Relaxed structures: R-3m B13C2(0001) on Amm2 BaTiO3(100)

3 cells of B13C2(0001) on 5 of BaTiO3(100), with [11-20] along [010]; the film is strained by +0.4% and −3.1% in the plane and +0.7% along its normal. The learned potential PET-MAD placed the film on the substrate, for up to three pairs of terminations. DFT then relaxed up to 6 Å on each side of the interface, with the rest of the substrate held and the rest of the film rigid, and the same atoms of each slab alone.

The interface (117 B, 25 Ba, 18 C, 75 O and 25 Ti atoms), relaxed in r2SCAN+rVV10:
260
Lattice="-4.0028 4.0134 0 -12.0613 -8.0268 0 0 0 44.8" pbc="T T F"
O -14.007 -5.962 7.073
O -9.994 -5.962 7.073
Ba -12.046 -4.016 7.121
Ba -8.033 -4.016 7.121
O -9.983 -1.949 7.073
O -5.97 -1.949 7.073
Ba -8.022 -0.002 7.121
Ba -4.009 -0.002 7.121
O -5.959 2.065 7.073
Ba -3.998 4.011 7.121
Ti -10.077 -6.054 8.966
O -11.99 -5.98 8.98
O -14.016 -3.945 8.98
O -10.003 -3.945 8.98
O -5.99 -3.945 8.98
O -11.98 -1.967 8.98
Ti -10.067 -2.04 8.966
O -7.966 -1.967 8.98
Ti -6.053 -2.04 8.966
O -3.953 -1.967 8.98
O -5.979 0.068 8.98
O -1.966 0.068 8.98
Ti -6.043 1.973 8.966
O -3.943 2.046 8.98
Ti -2.029 1.973 8.966
O -14.008 -5.965 11.008
O -9.995 -5.965 11.008
Ba -16.058 -4.01 11.017
Ba -12.045 -4.01 11.017
Ba -8.031 -4.01 11.017
O -9.984 -1.951 11.008
O -5.971 -1.951 11.008
Ba -8.021 0.003 11.017
Ba -4.007 0.003 11.017
O -5.96 2.062 11.008
Ti -10.091 -6.062 12.978
O -11.975 -5.971 12.978
O -14.009 -3.932 12.978
O -9.995 -3.932 12.978
O -5.982 -3.932 12.978
O -11.964 -1.958 12.978
Ti -10.08 -2.048 12.978
O -7.951 -1.958 12.978
Ti -6.067 -2.048 12.978
O -3.937 -1.958 12.978
O -5.971 0.081 12.978
O -1.958 0.081 12.978
Ti -6.056 1.965 12.978
Ti -2.043 1.965 12.978
O -3.927 2.055 12.978
Ba -12.056 -8.021 14.964
O -14.008 -5.965 14.964
O -9.994 -5.965 14.964
Ba -12.045 -4.008 14.964
Ba -8.032 -4.008 14.964
O -9.984 -1.952 14.964
O -5.97 -1.952 14.964
Ba -8.021 0.005 14.964
Ba -4.008 0.005 14.964
O -5.96 2.062 14.964
Ti -10.091 -6.062 16.95
O -11.975 -5.971 16.95
O -14.009 -3.932 16.95
O -9.995 -3.932 16.95
O -5.982 -3.932 16.95
O -11.964 -1.958 16.95
Ti -10.08 -2.048 16.95
O -7.951 -1.958 16.95
Ti -6.067 -2.048 16.95
O -3.937 -1.958 16.95
O -5.971 0.081 16.95
O -1.958 0.081 16.95
Ti -6.056 1.965 16.95
Ti -2.043 1.965 16.95
O -3.927 2.055 16.95
Ba -12.056 -8.021 18.936
O -14.008 -5.965 18.936
O -9.994 -5.965 18.936
Ba -12.045 -4.008 18.936
Ba -8.032 -4.008 18.936
O -9.984 -1.952 18.936
O -5.97 -1.952 18.936
Ba -8.021 0.005 18.936
Ba -4.008 0.005 18.936
O -5.96 2.062 18.936
Ti -10.1 -6.033 20.898
O -11.956 -5.943 20.919
O -5.956 -3.963 20.943
O -14.015 -3.902 20.944
O -9.975 -3.912 20.917
Ti -10.053 -2.026 20.887
O -3.958 -1.968 20.902
O -11.923 -1.939 20.94
O -5.979 0.071 20.936
O -1.983 0.082 20.881
Ti -6.069 1.957 20.922
Ti -2.081 1.968 20.895
O -3.956 2.06 20.913
Ti -6.034 -2.059 20.957
O -7.934 -1.978 20.964
O -14.026 -6.029 22.82
Ba -0.1 0.044 22.822
O -9.948 -5.873 22.908
Ba -7.985 -3.98 22.93
Ba -12.022 -3.932 22.872
Ba -7.941 0.022 22.901
Ba -4.009 -0.008 22.897
O -6.054 2.057 22.91
O -9.961 -1.998 23.037
O -5.914 -2.031 22.965
O -12.04 -5.95 24.697
O -14.074 -3.938 24.687
O -4.012 2.186 24.74
Ti -10.29 -6.084 24.786
Ti -14.215 -5.762 24.752
O -6.131 -4.038 24.939
Ti -9.91 -1.794 24.943
O -7.937 -1.749 24.922
O -5.683 -0.089 24.927
O -2.332 -0.043 24.947
O -11.816 -2.256 25.036
Ti -5.841 2.033 24.964
O -9.722 -4.049 25.068
Ti -5.89 -2.073 25.065
O -3.902 -2.458 25.158
B -9.519 -4.485 26.34
B -7.662 -1.332 26.304
B -6.178 -0.196 26.329
B -11.797 -2.143 26.42
B -2.299 0.131 26.434
B -7.403 1.087 26.443
B -12.933 -7.055 26.87
B -2.124 1.883 26.89
B -9.36 -5.982 26.96
B -6.177 2.426 27.249
B -7.053 -2.62 27.264
B -12.776 -5.448 27.447
B -10.535 -2.204 27.623
B -8.776 -1.768 27.663
B -5.168 -0.76 27.674
B -11.773 -7.565 27.829
B -9.335 -3.512 27.751
B -3.936 -2.07 27.802
B -3.452 -0.326 27.751
B -14.606 -4.818 27.862
B -14.156 -3.076 27.873
C -11.867 -4.764 28.42
C -6.463 -3.364 28.377
C -5.165 2.047 28.415
B -10.794 -3.637 28.725
B -10.019 -0.831 28.694
B -7.982 -2.925 28.822
B -5.402 -2.231 28.779
B -4.688 0.58 28.765
B -4.042 3.059 28.823
B -11.338 -6.213 28.897
B -13.313 -4.253 28.943
B -2.616 -1.526 28.946
B -9.168 -4.062 29.416
B -11.176 -1.996 29.353
B -8.442 -1.272 29.395
B -5.833 -0.619 29.372
B -12.501 -7.379 29.476
B -14.508 -5.388 29.544
B -13.746 -2.636 29.513
B -3.093 0.099 29.454
B -7.825 1.326 29.458
C -8.649 -5.538 29.728
C -7.338 -0.184 29.712
C -1.939 1.137 29.743
B -9.883 -1.419 30.443
B -10.335 -3.176 30.45
B -8.589 -2.704 30.488
B -4.995 -1.811 30.483
B -3.267 -1.348 30.549
B -4.53 -0.055 30.48
B -3.618 3.506 30.532
B -11.202 -6.794 30.553
B -13.952 -4.071 30.581
B -8.718 -5.561 31.169
B -7.366 -0.21 31.169
B -2.011 1.128 31.169
B -11.557 -5.677 31.816
B -12.833 -4.376 31.818
B -11.12 -3.939 31.827
B -7.478 -3.038 31.818
B -5.765 -2.601 31.827
B -10.206 -0.326 31.816
B -4.851 1.012 31.816
B -6.126 2.313 31.818
B -4.413 2.75 31.827
C -8.736 -5.575 32.61
C -7.384 -0.224 32.61
C -2.029 1.114 32.61
B -12.994 -5.812 32.895
B -10.228 -5.104 32.892
B -7.639 -4.474 32.895
B -12.277 -3.06 32.892
B -6.922 -1.722 32.892
B -1.567 -0.385 32.892
B -8.876 0.247 32.892
B -6.287 0.877 32.895
B -3.522 1.585 32.892
B -11.391 -6.259 33.501
B -13.437 -4.215 33.5
B -10.672 -3.506 33.493
B -8.082 -2.877 33.5
B -5.318 -2.169 33.493
B -2.728 -1.54 33.5
B -10.039 -0.907 33.501
B -4.684 0.43 33.501
B -3.966 3.183 33.493
C -14.93 -3.742 33.89
C -9.575 -2.405 33.89
C -4.221 -1.067 33.89
B -12.555 -5.378 34.536
B -10.851 -4.928 34.549
B -7.2 -4.04 34.536
B -12.1 -3.681 34.547
B -5.496 -3.591 34.549
B -6.745 -2.343 34.547
B -5.848 1.311 34.536
B -4.144 1.761 34.549
B -5.393 3.008 34.547
B -14.888 -3.692 35.357
B -9.534 -2.355 35.357
B -4.179 -1.017 35.357
B -13.37 -6.202 35.802
B -9.714 -5.305 35.791
B -8.015 -4.864 35.802
B -12.468 -2.548 35.79
B -7.113 -1.21 35.79
B -8.362 0.046 35.791
B -1.758 0.127 35.79
B -6.663 0.487 35.802
B -3.007 1.384 35.791
B -12.497 -7.368 36.846
C -14.989 -3.822 36.83
C -9.634 -2.484 36.83
B -11.145 -2.016 36.846
C -4.279 -1.146 36.83
B -5.79 -0.679 36.846
B -14.528 -5.332 36.855
B -9.173 -3.994 36.855
B -13.883 -2.71 36.851
B -8.528 -1.372 36.851
B -3.173 -0.034 36.851
B -7.821 1.357 36.855
B -10.42 -5.102 37.342
B -12.259 -3.263 37.329
B -6.904 -1.926 37.329
B -1.549 -0.588 37.329
B -9.068 0.25 37.342
B -3.713 1.587 37.342
B -12.883 -5.726 37.369
B -7.529 -4.388 37.369
B -6.177 0.963 37.369
C -11.838 -4.679 37.681
C -6.484 -3.341 37.681
C -5.132 2.01 37.681

The strained slab of R-3m B13C2(0001) alone (117 B and 18 C atoms), relaxed in r2SCAN+rVV10:
135
Lattice="-4.0028 4.0134 0 -12.0613 -8.0268 0 0 0 25.6" pbc="T T F"
B -12.976 -6.841 7.192
B -11.625 -1.489 7.192
B -6.27 -0.151 7.191
B -14.018 -5.72 7.404
B -8.663 -4.382 7.404
B -7.312 0.97 7.405
B -13.085 -2.04 7.552
B -7.73 -0.702 7.553
B -2.376 0.636 7.552
B -12.327 -5.544 7.947
B -6.972 -4.206 7.948
B -5.62 1.145 7.948
B -11.913 -7.412 8.393
B -14.703 -4.62 8.377
B -9.349 -3.283 8.377
B -14.155 -2.935 8.419
B -10.562 -2.06 8.393
B -3.995 -1.944 8.377
B -8.8 -1.597 8.419
B -5.208 -0.722 8.393
B -3.446 -0.259 8.419
C -11.876 -4.628 9.038
C -6.522 -3.29 9.038
C -5.17 2.062 9.038
B -10.788 -3.538 9.396
B -5.434 -2.2 9.396
B -4.08 3.15 9.396
B -11.388 -6.094 9.524
B -13.341 -4.14 9.49
B -7.988 -2.803 9.49
B -2.634 -1.466 9.49
B -10.036 -0.742 9.524
B -4.68 0.597 9.524
B -12.548 -7.29 10.098
B -14.533 -5.279 10.069
B -9.179 -3.942 10.069
B -13.786 -2.531 10.112
B -11.195 -1.937 10.098
B -8.431 -1.194 10.111
B -5.84 -0.599 10.098
B -3.075 0.143 10.111
B -7.828 1.409 10.069
C -8.687 -5.439 10.367
C -7.335 -0.087 10.367
C -1.98 1.251 10.367
B -10.351 -3.111 11.131
B -4.997 -1.773 11.131
B -3.645 3.577 11.13
B -11.246 -6.729 11.183
B -13.959 -3.976 11.164
B -8.604 -2.639 11.164
B -9.893 -1.378 11.183
B -3.25 -1.302 11.164
B -4.538 -0.04 11.183
B -8.73 -5.491 11.813
B -7.378 -0.139 11.813
B -2.023 1.198 11.813
B -11.569 -5.607 12.459
B -12.845 -4.306 12.462
B -11.131 -3.868 12.471
B -7.49 -2.968 12.462
B -5.777 -2.531 12.471
B -10.217 -0.256 12.459
B -4.863 1.082 12.459
B -6.138 2.383 12.462
B -4.425 2.821 12.471
C -8.747 -5.505 13.253
C -7.395 -0.153 13.253
C -2.041 1.184 13.253
B -13.006 -5.742 13.539
B -10.24 -5.034 13.535
B -7.651 -4.404 13.539
B -12.288 -2.99 13.536
B -6.934 -1.652 13.536
B -1.579 -0.314 13.536
B -8.888 0.317 13.535
B -6.299 0.947 13.539
B -3.533 1.655 13.535
B -11.403 -6.188 14.144
B -13.449 -4.145 14.143
B -10.684 -3.436 14.136
B -8.094 -2.807 14.143
B -5.329 -2.098 14.136
B -2.739 -1.469 14.143
B -10.051 -0.837 14.144
B -4.696 0.501 14.144
B -3.978 3.253 14.136
C -14.942 -3.672 14.533
C -9.587 -2.334 14.533
C -4.232 -0.996 14.533
B -12.566 -5.307 15.18
B -10.862 -4.858 15.193
B -7.212 -3.97 15.18
B -12.112 -3.611 15.19
B -5.508 -3.52 15.193
B -6.757 -2.273 15.19
B -5.86 1.382 15.18
B -4.156 1.831 15.193
B -5.405 3.078 15.19
B -14.9 -3.622 16
B -9.545 -2.284 16
B -4.191 -0.947 16
B -13.381 -6.131 16.445
B -9.726 -5.235 16.434
B -8.027 -4.793 16.445
B -12.479 -2.478 16.433
B -7.125 -1.14 16.433
B -8.374 0.116 16.434
B -1.77 0.198 16.433
B -6.675 0.558 16.445
B -3.019 1.454 16.434
B -12.508 -7.297 17.49
B -14.539 -5.262 17.498
B -9.184 -3.924 17.498
C -15.001 -3.752 17.473
B -13.894 -2.64 17.494
C -9.646 -2.414 17.473
B -11.156 -1.946 17.49
B -8.54 -1.302 17.494
C -4.291 -1.076 17.473
B -5.802 -0.608 17.49
B -3.185 0.036 17.494
B -7.833 1.427 17.498
B -12.895 -5.656 18.012
B -10.432 -5.031 17.985
B -7.54 -4.318 18.012
B -12.27 -3.193 17.972
B -6.916 -1.855 17.972
B -1.561 -0.518 17.972
B -9.08 0.32 17.985
B -6.188 1.033 18.012
B -3.725 1.658 17.985
C -11.85 -4.609 18.324
C -6.495 -3.271 18.324
C -5.143 2.08 18.324
